Relaxed structures from a DFT study of the reaction SiHCl(g) + H* → SiH2Cl* (insertion in a surface bond) at a surface Si atom that is rebonded to a step on H-covered Si(001)-2×1 with rebonded SB steps

They can include metastable forms and reference structures, such as a clean host or a free molecule. Learned potentials proposed many of the starting structures, and made any amorphous part.

A slab (ClH93Si205), relaxed in r2SCAN+rVV10 with the first 128 atoms held:
299
Lattice="15.3748 0 0 0 30.7495 0 0 0 25" pbc="T T F"
H 1.922 0.789 6
H 5.766 0.789 6
H 9.609 0.789 6
H 13.453 0.789 6
H 1.922 3.055 6
H 5.766 3.055 6
H 9.609 3.055 6
H 13.453 3.055 6
H 1.922 4.633 6
H 5.766 4.633 6
H 9.609 4.633 6
H 13.453 4.633 6
H 1.922 6.899 6
H 5.766 6.899 6
H 9.609 6.899 6
H 13.453 6.899 6
H 1.922 8.476 6
H 5.766 8.476 6
H 9.609 8.476 6
H 13.453 8.476 6
H 1.922 10.742 6
H 5.766 10.742 6
H 9.609 10.742 6
H 13.453 10.742 6
H 1.922 12.32 6
H 5.766 12.32 6
H 9.609 12.32 6
H 13.453 12.32 6
H 1.922 14.586 6
H 5.766 14.586 6
H 9.609 14.586 6
H 13.453 14.586 6
H 1.922 16.164 6
H 5.766 16.164 6
H 9.609 16.164 6
H 13.453 16.164 6
H 1.922 18.43 6
H 5.766 18.43 6
H 9.609 18.43 6
H 13.453 18.43 6
H 1.922 20.007 6
H 5.766 20.007 6
H 9.609 20.007 6
H 13.453 20.007 6
H 1.922 22.273 6
H 5.766 22.273 6
H 9.609 22.273 6
H 13.453 22.273 6
H 1.922 23.851 6
H 5.766 23.851 6
H 9.609 23.851 6
H 13.453 23.851 6
H 1.922 26.117 6
H 5.766 26.117 6
H 9.609 26.117 6
H 13.453 26.117 6
H 1.922 27.695 6
H 5.766 27.695 6
H 9.609 27.695 6
H 13.453 27.695 6
H 1.922 29.961 6
H 5.766 29.961 6
H 9.609 29.961 6
H 13.453 29.961 6
Si 1.922 1.922 6.968
Si 5.766 1.922 6.968
Si 9.609 1.922 6.968
Si 13.453 1.922 6.968
Si 1.922 5.766 6.968
Si 5.766 5.766 6.968
Si 9.609 5.766 6.968
Si 13.453 5.766 6.968
Si 1.922 9.609 6.968
Si 5.766 9.609 6.968
Si 9.609 9.609 6.968
Si 13.453 9.609 6.968
Si 1.922 13.453 6.968
Si 5.766 13.453 6.968
Si 9.609 13.453 6.968
Si 13.453 13.453 6.968
Si 1.922 17.297 6.968
Si 5.766 17.297 6.968
Si 9.609 17.297 6.968
Si 13.453 17.297 6.968
Si 1.922 21.14 6.968
Si 5.766 21.14 6.968
Si 9.609 21.14 6.968
Si 13.453 21.14 6.968
Si 1.922 24.984 6.968
Si 5.766 24.984 6.968
Si 9.609 24.984 6.968
Si 13.453 24.984 6.968
Si 1.922 28.828 6.968
Si 5.766 28.828 6.968
Si 9.609 28.828 6.968
Si 13.453 28.828 6.968
Si 0 1.922 8.327
Si 3.844 1.922 8.327
Si 7.687 1.922 8.327
Si 11.531 1.922 8.327
Si 0 5.766 8.327
Si 3.844 5.766 8.327
Si 7.687 5.766 8.327
Si 11.531 5.766 8.327
Si 0 9.609 8.327
Si 3.844 9.609 8.327
Si 7.687 9.609 8.327
Si 11.531 9.609 8.327
Si 0 13.453 8.327
Si 3.844 13.453 8.327
Si 7.687 13.453 8.327
Si 11.531 13.453 8.327
Si 0 17.297 8.327
Si 3.844 17.297 8.327
Si 7.687 17.297 8.327
Si 11.531 17.297 8.327
Si 0 21.14 8.327
Si 3.844 21.14 8.327
Si 7.687 21.14 8.327
Si 11.531 21.14 8.327
Si 0 24.984 8.327
Si 3.844 24.984 8.327
Si 7.687 24.984 8.327
Si 11.531 24.984 8.327
Si 0 28.828 8.327
Si 3.844 28.828 8.327
Si 7.687 28.828 8.327
Si 11.531 28.828 8.327
Si -0.001 3.844 9.63
Si 3.842 3.843 9.629
Si 7.688 3.844 9.631
Si 11.528 3.844 9.631
Si 3.865 11.526 9.617
Si 7.669 11.526 9.616
Si 11.556 11.528 9.612
Si 15.357 11.526 9.616
Si 3.863 26.91 9.616
Si 7.668 26.91 9.616
Si 11.551 26.911 9.616
Si 15.355 26.911 9.616
Si 3.867 15.381 9.667
Si 7.663 15.381 9.668
Si 11.558 15.381 9.668
Si 15.35 15.38 9.669
Si 3.876 19.218 9.711
Si 7.655 19.219 9.711
Si 11.564 19.219 9.711
Si 15.342 19.218 9.711
Si 3.869 23.057 9.669
Si 7.663 23.057 9.669
Si 11.556 23.057 9.669
Si 15.35 23.057 9.669
Si 3.846 7.718 9.796
Si 7.686 7.718 9.796
Si 11.531 7.717 9.797
Si 15.372 7.718 9.795
Si 3.844 30.718 9.793
Si 7.685 30.718 9.794
Si 11.534 30.718 9.793
Si 15.372 30.719 9.794
Si 1.921 3.843 10.944
Si 5.764 3.841 10.943
Si 9.608 3.848 10.95
Si 13.451 3.844 10.945
Si 1.923 11.497 10.869
Si 9.615 11.502 10.861
Si 1.922 26.94 10.869
Si 9.609 26.94 10.869
Si 5.767 11.576 10.962
Si 13.455 11.58 10.958
Si 1.922 15.381 10.953
Si 9.611 15.385 10.951
Si 1.922 19.219 11.006
Si 9.609 19.22 11.006
Si 1.922 23.056 10.953
Si 9.609 23.057 10.953
Si 5.765 26.856 10.957
Si 13.453 26.857 10.958
Si 5.764 15.431 11.069
Si 13.454 15.428 11.073
Si 5.766 23.009 11.073
Si 13.453 23.009 11.073
Si 1.922 7.756 11.235
Si 5.768 7.771 11.248
Si 9.607 7.754 11.24
Si 13.452 7.776 11.246
Si 5.765 19.219 11.174
Si 13.453 19.219 11.174
Si 1.921 30.679 11.234
Si 5.763 30.655 11.241
Si 9.611 30.678 11.231
Si 13.452 30.66 11.245
Si 1.921 13.394 12.161
Si 9.616 13.397 12.155
Si 1.922 25.043 12.161
Si 9.609 25.043 12.161
Si 5.758 13.473 12.332
Si 13.453 13.471 12.338
Si 1.922 17.269 12.304
Si 9.61 17.271 12.304
Si 1.922 21.168 12.304
Si 9.609 21.169 12.304
Si 5.766 24.966 12.338
Si 13.453 24.967 12.338
Si 1.92 2.009 12.428
Si 5.761 1.997 12.42
Si 9.611 2.006 12.424
Si 13.451 2.004 12.427
Si 1.921 5.676 12.43
Si 5.766 5.676 12.43
Si 9.602 5.677 12.446
Si 13.449 5.683 12.429
Si 1.922 9.848 12.525
Si 9.617 9.854 12.512
Si 1.922 28.588 12.525
Si 9.609 28.588 12.524
Si 5.764 9.873 12.567
Si 13.453 9.879 12.559
Si 5.765 17.273 12.555
Si 13.453 17.273 12.556
Si 5.766 21.165 12.556
Si 13.453 21.165 12.556
Si 5.765 28.556 12.558
Si 13.453 28.558 12.559
Si 3.845 2.635 13.64
Si 7.683 2.62 13.632
Si 11.531 2.637 13.643
Si 15.372 2.638 13.641
Si 3.844 5.046 13.643
Si 7.678 5.025 13.649
Si 15.371 5.049 13.642
Si 0.062 13.134 13.568
Si 3.779 13.135 13.568
Si 11.47 13.134 13.568
Si 7.748 13.153 13.551
Si 0.062 25.303 13.567
Si 3.781 25.303 13.567
Si 7.75 25.304 13.567
Si 11.469 25.304 13.567
Si 11.531 5.049 13.65
Si 0.024 10.635 13.737
Si 3.818 10.636 13.741
Si 11.508 10.636 13.737
Si 7.719 10.656 13.719
Si 0.024 27.802 13.736
Si 3.82 27.802 13.736
Si 7.711 27.803 13.735
Si 11.507 27.802 13.736
Si 0.116 17.181 13.804
Si 3.728 17.182 13.804
Si 7.803 17.184 13.803
Si 11.416 17.182 13.804
Si 0.116 21.257 13.804
Si 3.728 21.257 13.804
Si 7.803 21.258 13.803
Si 11.416 21.257 13.804
Si 0.711 15.068 14.901
Si 3.132 15.069 14.901
Si 8.4 15.073 14.899
Si 10.821 15.068 14.9
Si 0.712 23.37 14.9
Si 3.132 23.37 14.9
Si 8.399 23.371 14.901
Si 10.82 23.371 14.901
H 3.845 2.107 15.037
H 7.682 2.091 15.028
H 11.53 2.107 15.039
H 15.373 2.111 15.039
H -0.001 5.574 15.04
H 3.845 5.572 15.04
H 11.537 5.571 15.049
Si 0.714 19.219 14.981
Si 3.129 19.219 14.981
Si 8.402 19.221 14.98
Si 10.817 19.22 14.981
H 7.656 5.505 15.058
H 0.041 10.144 15.147
H 11.491 10.145 15.146
H 0.04 28.293 15.146
H 3.804 28.293 15.146
H 7.727 28.294 15.145
H 11.491 28.293 15.146
H 3.797 10.146 15.151
Cl 8.848 8.057 15.907
Si 8.007 9.952 15.922
H 0.227 15.068 16.314
H 3.617 15.068 16.314
H 7.911 15.064 16.31
H 11.303 15.069 16.314
H 0.227 23.369 16.314
H 3.616 23.369 16.314
H 7.914 23.37 16.314
H 11.304 23.37 16.314
H 0.221 19.219 16.391
H 3.623 19.219 16.391
H 7.908 19.219 16.39
H 11.31 19.219 16.391
H 8.962 10.846 16.625
H 6.754 9.879 16.713

A slab (ClH93Si205), relaxed in r2SCAN+rVV10 with the first 128 atoms held:
299
Lattice="15.3748 0 0 0 30.7495 0 0 0 25" pbc="T T F"
H 1.922 0.789 6
H 5.766 0.789 6
H 9.609 0.789 6
H 13.453 0.789 6
H 1.922 3.055 6
H 5.766 3.055 6
H 9.609 3.055 6
H 13.453 3.055 6
H 1.922 4.633 6
H 5.766 4.633 6
H 9.609 4.633 6
H 13.453 4.633 6
H 1.922 6.899 6
H 5.766 6.899 6
H 9.609 6.899 6
H 13.453 6.899 6
H 1.922 8.476 6
H 5.766 8.476 6
H 9.609 8.476 6
H 13.453 8.476 6
H 1.922 10.742 6
H 5.766 10.742 6
H 9.609 10.742 6
H 13.453 10.742 6
H 1.922 12.32 6
H 5.766 12.32 6
H 9.609 12.32 6
H 13.453 12.32 6
H 1.922 14.586 6
H 5.766 14.586 6
H 9.609 14.586 6
H 13.453 14.586 6
H 1.922 16.164 6
H 5.766 16.164 6
H 9.609 16.164 6
H 13.453 16.164 6
H 1.922 18.43 6
H 5.766 18.43 6
H 9.609 18.43 6
H 13.453 18.43 6
H 1.922 20.007 6
H 5.766 20.007 6
H 9.609 20.007 6
H 13.453 20.007 6
H 1.922 22.273 6
H 5.766 22.273 6
H 9.609 22.273 6
H 13.453 22.273 6
H 1.922 23.851 6
H 5.766 23.851 6
H 9.609 23.851 6
H 13.453 23.851 6
H 1.922 26.117 6
H 5.766 26.117 6
H 9.609 26.117 6
H 13.453 26.117 6
H 1.922 27.695 6
H 5.766 27.695 6
H 9.609 27.695 6
H 13.453 27.695 6
H 1.922 29.961 6
H 5.766 29.961 6
H 9.609 29.961 6
H 13.453 29.961 6
Si 1.922 1.922 6.968
Si 5.766 1.922 6.968
Si 9.609 1.922 6.968
Si 13.453 1.922 6.968
Si 1.922 5.766 6.968
Si 5.766 5.766 6.968
Si 9.609 5.766 6.968
Si 13.453 5.766 6.968
Si 1.922 9.609 6.968
Si 5.766 9.609 6.968
Si 9.609 9.609 6.968
Si 13.453 9.609 6.968
Si 1.922 13.453 6.968
Si 5.766 13.453 6.968
Si 9.609 13.453 6.968
Si 13.453 13.453 6.968
Si 1.922 17.297 6.968
Si 5.766 17.297 6.968
Si 9.609 17.297 6.968
Si 13.453 17.297 6.968
Si 1.922 21.14 6.968
Si 5.766 21.14 6.968
Si 9.609 21.14 6.968
Si 13.453 21.14 6.968
Si 1.922 24.984 6.968
Si 5.766 24.984 6.968
Si 9.609 24.984 6.968
Si 13.453 24.984 6.968
Si 1.922 28.828 6.968
Si 5.766 28.828 6.968
Si 9.609 28.828 6.968
Si 13.453 28.828 6.968
Si 0 1.922 8.327
Si 3.844 1.922 8.327
Si 7.687 1.922 8.327
Si 11.531 1.922 8.327
Si 0 5.766 8.327
Si 3.844 5.766 8.327
Si 7.687 5.766 8.327
Si 11.531 5.766 8.327
Si 0 9.609 8.327
Si 3.844 9.609 8.327
Si 7.687 9.609 8.327
Si 11.531 9.609 8.327
Si 0 13.453 8.327
Si 3.844 13.453 8.327
Si 7.687 13.453 8.327
Si 11.531 13.453 8.327
Si 0 17.297 8.327
Si 3.844 17.297 8.327
Si 7.687 17.297 8.327
Si 11.531 17.297 8.327
Si 0 21.14 8.327
Si 3.844 21.14 8.327
Si 7.687 21.14 8.327
Si 11.531 21.14 8.327
Si 0 24.984 8.327
Si 3.844 24.984 8.327
Si 7.687 24.984 8.327
Si 11.531 24.984 8.327
Si 0 28.828 8.327
Si 3.844 28.828 8.327
Si 7.687 28.828 8.327
Si 11.531 28.828 8.327
Si 0 3.844 9.63
Si 3.844 3.844 9.63
Si 7.687 3.844 9.63
Si 11.531 3.844 9.63
Si 3.861 11.527 9.614
Si 7.667 11.526 9.617
Si 11.551 11.526 9.615
Si 15.355 11.527 9.615
Si 3.863 26.911 9.616
Si 7.668 26.911 9.616
Si 11.551 26.911 9.616
Si 15.355 26.911 9.616
Si 3.867 15.381 9.668
Si 7.662 15.38 9.669
Si 11.558 15.381 9.667
Si 15.351 15.38 9.669
Si 3.877 19.218 9.711
Si 7.655 19.218 9.711
Si 11.564 19.218 9.711
Si 15.342 19.218 9.711
Si 3.869 23.056 9.669
Si 7.663 23.056 9.669
Si 11.556 23.056 9.669
Si 15.35 23.056 9.669
Si 3.845 7.718 9.795
Si 7.685 7.718 9.794
Si 11.534 7.718 9.794
Si 15.373 7.717 9.794
Si 3.846 30.719 9.795
Si 7.685 30.719 9.795
Si 11.533 30.719 9.795
Si 15.373 30.719 9.795
Si 1.922 3.844 10.944
Si 5.766 3.844 10.945
Si 9.609 3.843 10.944
Si 13.453 3.844 10.944
Si 1.921 11.499 10.868
Si 9.61 11.497 10.869
Si 9.612 15.384 10.949
Si 1.922 26.94 10.869
Si 9.609 26.94 10.869
Si 5.761 11.582 10.957
Si 13.453 11.581 10.957
Si 1.922 15.379 10.955
Si 1.922 19.217 11.007
Si 9.609 19.218 11.006
Si 1.922 23.055 10.953
Si 9.609 23.056 10.953
Si 5.766 26.857 10.958
Si 13.453 26.857 10.958
Si 5.763 15.429 11.072
Si 13.454 15.428 11.073
Si 5.766 23.009 11.073
Si 13.453 23.009 11.073
Si 1.921 7.758 11.233
Si 5.766 7.777 11.246
Si 9.61 7.755 11.233
Si 13.454 7.777 11.245
Si 5.765 19.218 11.174
Si 13.453 19.218 11.174
Si 1.922 30.679 11.234
Si 5.766 30.659 11.245
Si 9.609 30.679 11.234
Si 13.453 30.659 11.245
Si 1.925 13.393 12.164
Si 9.615 13.397 12.155
Si 1.922 25.043 12.161
Si 9.609 25.043 12.161
Si 5.757 13.471 12.338
Si 13.454 13.47 12.339
Si 1.922 17.268 12.305
Si 9.609 17.269 12.304
Si 1.922 21.167 12.304
Si 9.609 21.168 12.304
Si 5.766 24.966 12.338
Si 13.453 24.966 12.338
Si 1.922 2.01 12.428
Si 5.765 2.003 12.427
Si 9.609 2.009 12.429
Si 13.453 2.003 12.426
Si 1.922 5.678 12.428
Si 5.765 5.684 12.428
Si 9.609 5.676 12.429
Si 13.453 5.684 12.426
Si 1.923 9.849 12.52
Si 9.617 9.844 12.525
Si 1.922 28.588 12.525
Si 9.609 28.588 12.525
Si 5.759 9.881 12.558
Si 13.456 9.88 12.557
Si 5.765 17.272 12.557
Si 13.453 17.272 12.557
Si 5.766 21.164 12.556
Si 13.453 21.164 12.556
Si 5.765 28.557 12.56
Si 13.453 28.557 12.559
Si -0.001 2.638 13.642
Si 3.845 2.639 13.642
Si 7.686 2.638 13.642
Si 11.533 2.638 13.642
Si -0.001 5.049 13.642
Si 3.845 5.05 13.642
Si 7.686 5.049 13.642
Si 11.533 5.049 13.642
Si 0.064 13.133 13.568
Si 3.78 13.129 13.577
Si 7.751 13.149 13.55
Si 11.469 13.135 13.568
Si 0.062 25.303 13.567
Si 3.781 25.303 13.567
Si 7.75 25.303 13.567
Si 11.469 25.303 13.567
Si 0.026 10.634 13.735
Si 3.814 10.63 13.743
Si 7.713 10.649 13.718
Si 11.513 10.636 13.737
Si 0.024 27.801 13.737
Si 3.82 27.801 13.737
Si 7.711 27.802 13.737
Si 11.507 27.801 13.737
Si 0.116 17.179 13.805
Si 3.728 17.178 13.806
Si 7.803 17.18 13.804
Si 11.415 17.18 13.804
Si 0.116 21.255 13.804
Si 3.728 21.255 13.804
Si 7.803 21.256 13.804
Si 11.416 21.256 13.804
Si 0.712 15.066 14.903
Si 3.133 15.065 14.906
Si 8.396 15.066 14.903
Si 10.817 15.068 14.903
Si 0.712 23.369 14.9
Si 3.132 23.369 14.9
Si 8.399 23.369 14.901
Si 10.82 23.369 14.901
H -0.001 2.112 15.039
H 3.844 2.112 15.04
H 7.687 2.112 15.04
H 11.532 2.112 15.039
H -0.001 5.576 15.039
H 3.844 5.576 15.04
H 7.687 5.575 15.04
H 11.531 5.576 15.039
Si 0.715 19.218 14.981
Si 3.129 19.217 14.981
Si 8.402 19.218 14.98
Si 10.816 19.218 14.981
H 0.042 10.141 15.144
H 3.779 10.122 15.144
H 11.504 10.142 15.146
H 0.04 28.293 15.146
H 3.804 28.293 15.146
H 7.727 28.293 15.146
H 11.492 28.293 15.146
Si 7.661 10.103 15.983
H 7.247 8.706 16.265
H 0.225 15.067 16.315
H 3.617 15.068 16.319
H 7.907 15.058 16.314
H 11.303 15.066 16.315
H 0.227 23.369 16.314
H 3.616 23.369 16.314
H 7.915 23.369 16.314
H 11.304 23.369 16.314
H 0.221 19.218 16.391
H 3.622 19.219 16.391
H 7.908 19.218 16.39
H 11.31 19.218 16.391
H 8.958 10.368 16.651
Cl 6.257 11.356 16.856

A slab (ClH93Si205), relaxed in r2SCAN+rVV10 with the first 128 atoms held:
299
Lattice="15.3748 0 0 0 30.7495 0 0 0 25" pbc="T T F"
H 1.922 0.789 6
H 5.766 0.789 6
H 9.609 0.789 6
H 13.453 0.789 6
H 1.922 3.055 6
H 5.766 3.055 6
H 9.609 3.055 6
H 13.453 3.055 6
H 1.922 4.633 6
H 5.766 4.633 6
H 9.609 4.633 6
H 13.453 4.633 6
H 1.922 6.899 6
H 5.766 6.899 6
H 9.609 6.899 6
H 13.453 6.899 6
H 1.922 8.476 6
H 5.766 8.476 6
H 9.609 8.476 6
H 13.453 8.476 6
H 1.922 10.742 6
H 5.766 10.742 6
H 9.609 10.742 6
H 13.453 10.742 6
H 1.922 12.32 6
H 5.766 12.32 6
H 9.609 12.32 6
H 13.453 12.32 6
H 1.922 14.586 6
H 5.766 14.586 6
H 9.609 14.586 6
H 13.453 14.586 6
H 1.922 16.164 6
H 5.766 16.164 6
H 9.609 16.164 6
H 13.453 16.164 6
H 1.922 18.43 6
H 5.766 18.43 6
H 9.609 18.43 6
H 13.453 18.43 6
H 1.922 20.007 6
H 5.766 20.007 6
H 9.609 20.007 6
H 13.453 20.007 6
H 1.922 22.273 6
H 5.766 22.273 6
H 9.609 22.273 6
H 13.453 22.273 6
H 1.922 23.851 6
H 5.766 23.851 6
H 9.609 23.851 6
H 13.453 23.851 6
H 1.922 26.117 6
H 5.766 26.117 6
H 9.609 26.117 6
H 13.453 26.117 6
H 1.922 27.695 6
H 5.766 27.695 6
H 9.609 27.695 6
H 13.453 27.695 6
H 1.922 29.961 6
H 5.766 29.961 6
H 9.609 29.961 6
H 13.453 29.961 6
Si 1.922 1.922 6.968
Si 5.766 1.922 6.968
Si 9.609 1.922 6.968
Si 13.453 1.922 6.968
Si 1.922 5.766 6.968
Si 5.766 5.766 6.968
Si 9.609 5.766 6.968
Si 13.453 5.766 6.968
Si 1.922 9.609 6.968
Si 5.766 9.609 6.968
Si 9.609 9.609 6.968
Si 13.453 9.609 6.968
Si 1.922 13.453 6.968
Si 5.766 13.453 6.968
Si 9.609 13.453 6.968
Si 13.453 13.453 6.968
Si 1.922 17.297 6.968
Si 5.766 17.297 6.968
Si 9.609 17.297 6.968
Si 13.453 17.297 6.968
Si 1.922 21.14 6.968
Si 5.766 21.14 6.968
Si 9.609 21.14 6.968
Si 13.453 21.14 6.968
Si 1.922 24.984 6.968
Si 5.766 24.984 6.968
Si 9.609 24.984 6.968
Si 13.453 24.984 6.968
Si 1.922 28.828 6.968
Si 5.766 28.828 6.968
Si 9.609 28.828 6.968
Si 13.453 28.828 6.968
Si 0 1.922 8.327
Si 3.844 1.922 8.327
Si 7.687 1.922 8.327
Si 11.531 1.922 8.327
Si 0 5.766 8.327
Si 3.844 5.766 8.327
Si 7.687 5.766 8.327
Si 11.531 5.766 8.327
Si 0 9.609 8.327
Si 3.844 9.609 8.327
Si 7.687 9.609 8.327
Si 11.531 9.609 8.327
Si 0 13.453 8.327
Si 3.844 13.453 8.327
Si 7.687 13.453 8.327
Si 11.531 13.453 8.327
Si 0 17.297 8.327
Si 3.844 17.297 8.327
Si 7.687 17.297 8.327
Si 11.531 17.297 8.327
Si 0 21.14 8.327
Si 3.844 21.14 8.327
Si 7.687 21.14 8.327
Si 11.531 21.14 8.327
Si 0 24.984 8.327
Si 3.844 24.984 8.327
Si 7.687 24.984 8.327
Si 11.531 24.984 8.327
Si 0 28.828 8.327
Si 3.844 28.828 8.327
Si 7.687 28.828 8.327
Si 11.531 28.828 8.327
Si 0 3.844 9.63
Si 3.844 3.844 9.63
Si 7.687 3.844 9.631
Si 11.53 3.844 9.63
Si 3.865 11.526 9.617
Si 7.665 11.527 9.614
Si 11.557 11.528 9.611
Si 15.355 11.527 9.615
Si 3.863 26.911 9.616
Si 7.668 26.911 9.616
Si 11.55 26.911 9.616
Si 15.355 26.911 9.616
Si 3.869 15.38 9.67
Si 7.662 15.38 9.669
Si 11.555 15.38 9.67
Si 15.35 15.38 9.668
Si 3.876 19.218 9.711
Si 7.654 19.218 9.711
Si 11.564 19.218 9.711
Si 15.342 19.218 9.711
Si 3.868 23.056 9.669
Si 7.662 23.056 9.669
Si 11.556 23.056 9.669
Si 15.35 23.056 9.669
Si 3.845 7.718 9.795
Si 7.684 7.717 9.794
Si 11.534 7.717 9.793
Si 15.373 7.718 9.794
Si 3.846 30.719 9.795
Si 7.686 30.719 9.795
Si 11.533 30.719 9.795
Si 15.373 30.719 9.795
Si 1.922 3.844 10.945
Si 5.766 3.845 10.947
Si 9.608 3.846 10.946
Si 13.453 3.844 10.944
Si 1.921 11.499 10.866
Si 9.613 11.507 10.853
Si 1.922 26.94 10.869
Si 9.609 26.94 10.869
Si 5.766 11.573 10.964
Si 13.454 11.579 10.959
Si 1.922 15.381 10.952
Si 9.608 15.381 10.955
Si 1.922 19.218 11.006
Si 9.609 19.218 11.006
Si 1.922 23.056 10.953
Si 9.609 23.056 10.953
Si 5.766 26.857 10.958
Si 13.453 26.857 10.958
Si 5.767 15.424 11.076
Si 13.453 15.428 11.073
Si 5.765 23.008 11.073
Si 13.453 23.009 11.073
Si 1.921 7.757 11.234
Si 5.764 7.773 11.247
Si 9.609 7.754 11.228
Si 13.453 7.776 11.245
Si 5.766 19.217 11.174
Si 13.453 19.218 11.174
Si 1.922 30.68 11.235
Si 5.766 30.66 11.246
Si 9.609 30.681 11.235
Si 13.453 30.66 11.245
Si 1.921 13.394 12.16
Si 9.61 13.391 12.162
Si 1.922 25.043 12.161
Si 9.609 25.043 12.161
Si 5.764 13.464 12.342
Si 13.454 13.47 12.338
Si 1.922 17.269 12.304
Si 9.609 17.269 12.305
Si 1.922 21.168 12.304
Si 9.609 21.168 12.304
Si 5.765 24.966 12.338
Si 13.453 24.966 12.338
Si 1.922 2.011 12.429
Si 5.766 2.005 12.428
Si 9.608 2.011 12.43
Si 13.453 2.004 12.427
Si 1.923 5.678 12.43
Si 5.765 5.684 12.432
Si 9.608 5.679 12.432
Si 13.453 5.684 12.427
Si 1.921 9.85 12.519
Si 9.612 9.855 12.492
Si 1.922 28.588 12.525
Si 9.609 28.589 12.526
Si 5.759 9.869 12.565
Si 13.453 9.877 12.56
Si 5.765 17.27 12.556
Si 13.453 17.272 12.556
Si 5.765 21.163 12.556
Si 13.453 21.164 12.556
Si 5.765 28.558 12.559
Si 13.453 28.558 12.559
Si -0.001 2.639 13.642
Si 3.845 2.64 13.643
Si 7.686 2.641 13.644
Si 11.532 2.64 13.642
Si -0.002 5.05 13.642
Si 3.845 5.051 13.647
Si 7.685 5.053 13.649
Si 11.532 5.051 13.643
Si 0.063 13.133 13.567
Si 3.778 13.131 13.568
Si 7.751 13.129 13.572
Si 11.469 13.132 13.567
Si 0.062 25.303 13.567
Si 3.781 25.303 13.567
Si 7.75 25.303 13.567
Si 11.469 25.303 13.567
Si 0.025 10.634 13.735
Si 3.811 10.634 13.742
Si 7.719 10.617 13.728
Si 11.501 10.633 13.727
Si 0.024 27.802 13.736
Si 3.82 27.802 13.736
Si 7.711 27.802 13.737
Si 11.507 27.802 13.736
Si 0.116 17.18 13.804
Si 3.728 17.179 13.804
Si 7.803 17.179 13.805
Si 11.416 17.179 13.804
Si 0.116 21.256 13.804
Si 3.728 21.256 13.804
Si 7.803 21.255 13.804
Si 11.415 21.256 13.804
Si 0.712 15.067 14.9
Si 3.132 15.066 14.9
Si 8.401 15.065 14.904
Si 10.821 15.065 14.901
Si 0.712 23.37 14.9
Si 3.132 23.369 14.9
Si 8.399 23.369 14.9
Si 10.819 23.369 14.9
H -0.001 2.113 15.039
H 3.844 2.111 15.04
H 7.687 2.111 15.041
H 11.532 2.113 15.04
H -0.002 5.576 15.039
H 3.843 5.578 15.044
H 7.687 5.579 15.046
H 11.533 5.578 15.041
Si 0.714 19.218 14.98
Si 3.129 19.217 14.98
Si 8.402 19.218 14.981
Si 10.817 19.217 14.98
H 0.043 10.142 15.144
H 11.468 10.137 15.136
H 0.039 28.293 15.146
H 3.804 28.293 15.146
H 7.726 28.293 15.146
H 11.492 28.293 15.146
H 3.763 10.154 15.151
H 8.935 8.437 15.662
Si 7.962 9.551 15.802
H 0.226 15.067 16.313
H 3.617 15.066 16.313
H 7.916 15.065 16.317
H 11.307 15.064 16.314
H 0.227 23.369 16.313
H 3.617 23.369 16.313
H 7.914 23.369 16.313
H 11.304 23.369 16.313
Cl 6.183 8.692 16.418
H 0.221 19.218 16.39
H 3.622 19.217 16.39
H 7.909 19.218 16.391
H 11.31 19.217 16.39
H 8.424 10.455 16.884
